Relaxed surfaces of InZr8 (I4/mmm)

Miller indices refer to the conventional cell with roughly a = 9.6 Å, c = 4.5 Å. A slab's termination, or an adsorbate's site, needn't be the most stable one. Unless it was free, the lattice is the bulk crystal's, which may come from another functional.

A (001) slab (5 In and 40 Zr atoms), relaxed in r2SCAN:
45
Lattice="9.7548 0 0 0 9.7548 0 0 0 23.7022" pbc="T T F"
In 0 0 7.43
Zr 3.199 0 7.563
Zr 6.556 0 7.563
Zr 0 3.199 7.563
Zr 0 6.556 7.563
Zr 3.299 3.299 7.676
Zr 6.456 3.299 7.676
Zr 3.299 6.456 7.676
Zr 6.456 6.456 7.676
Zr 4.877 1.629 9.648
Zr 1.669 1.669 9.619
Zr 8.086 1.669 9.619
Zr 1.629 4.877 9.648
Zr 8.126 4.877 9.648
Zr 1.669 8.086 9.619
Zr 4.877 8.126 9.648
Zr 8.086 8.086 9.619
In 4.877 4.877 9.749
In 0 0 11.851
Zr 3.254 0 11.851
Zr 6.501 0 11.851
Zr 3.232 3.232 11.851
Zr 6.522 3.232 11.851
Zr 0 3.254 11.851
Zr 0 6.501 11.851
Zr 3.232 6.522 11.851
Zr 6.522 6.522 11.851
In 4.877 4.877 13.953
Zr 4.877 1.629 14.054
Zr 1.669 1.669 14.084
Zr 8.086 1.669 14.084
Zr 1.629 4.877 14.054
Zr 8.126 4.877 14.054
Zr 1.669 8.086 14.084
Zr 4.877 8.126 14.054
Zr 8.086 8.086 14.084
Zr 3.299 3.299 16.026
Zr 6.456 3.299 16.026
Zr 3.299 6.456 16.026
Zr 6.456 6.456 16.026
Zr 3.199 0 16.139
Zr 6.556 0 16.139
Zr 0 3.199 16.139
Zr 0 6.556 16.139
In 0 0 16.272

A (301) slab (4 In and 32 Zr atoms), relaxed in r2SCAN:
36
Lattice="9.496 0 0 4.4858 8.3697 0 0 0 22.8234" pbc="T T F"
In 2.991 1.791 7.37
Zr 12.428 7.44 7.473
Zr 9.277 1.734 7.626
Zr 6.161 1.778 7.584
Zr 4.477 4.591 7.584
Zr 5.911 7.358 7.626
Zr 10.836 4.634 7.672
Zr 9.203 7.362 7.672
Zr 7.657 4.583 7.775
Zr 10.926 2.79 10.008
Zr 12.484 5.642 10.011
Zr 7.62 8.312 10.008
Zr 10.87 8.338 10.011
In 0.003 0.002 10.142
Zr 4.676 2.799 10.052
Zr 7.797 2.734 10.177
Zr 9.265 5.546 10.207
Zr 6.093 5.581 10.177
Zr 1.726 1.033 12.616
Zr 4.898 0.999 12.647
Zr 3.194 3.845 12.647
In 10.988 6.578 12.682
Zr 8.003 0.937 12.813
Zr 6.315 3.78 12.771
Zr 9.561 3.79 12.815
Zr 4.607 6.611 12.813
Zr 7.857 6.637 12.815
Zr 3.335 1.996 15.048
Zr 9.651 1.946 15.151
Zr 6.514 1.989 15.239
Zr 4.83 4.802 15.239
Zr 11.21 4.845 15.197
Zr 6.274 7.587 15.151
Zr 9.566 7.591 15.197
Zr 12.545 7.509 15.35
In 8 4.789 15.453

A (211) slab (4 In and 32 Zr atoms), relaxed in r2SCAN:
36
Lattice="7.2326 0 0 -1.9632 9.2909 0 0 0 26.2996" pbc="T T F"
Zr 2.343 2.147 7.731
Zr 1.576 5.111 7.706
Zr 0.872 8.432 7.693
In 5.256 9.27 8.429
Zr 6.537 3.1 8.511
Zr -1.178 6.225 8.569
Zr 4.362 0.955 9.596
Zr 3.805 4.063 9.551
Zr 3.006 7.065 9.568
Zr 1.487 1.858 10.577
Zr 0.869 4.88 10.638
Zr 0.266 8.009 10.633
In 5.92 2.778 11.594
Zr 5.288 5.89 11.584
Zr 4.582 8.964 11.614
Zr 3.745 0.627 12.637
Zr 3.074 3.71 12.618
Zr 2.467 6.799 12.658
Zr 0.839 1.541 13.641
Zr 0.232 4.63 13.681
Zr -0.439 7.713 13.663
Zr 5.251 2.45 14.716
In 4.619 5.562 14.706
Zr 3.994 8.667 14.685
Zr 3.04 0.331 15.667
Zr 2.437 3.46 15.662
Zr 1.819 6.482 15.722
Zr 0.301 1.275 16.731
Zr -0.498 4.277 16.749
Zr -1.056 7.385 16.703
Zr 4.484 2.115 17.731
Zr 4.001 5.24 17.789
In 3.319 8.36 17.87
Zr 1.73 3.229 18.594
Zr 0.963 6.193 18.568
Zr 0.471 9.199 18.606
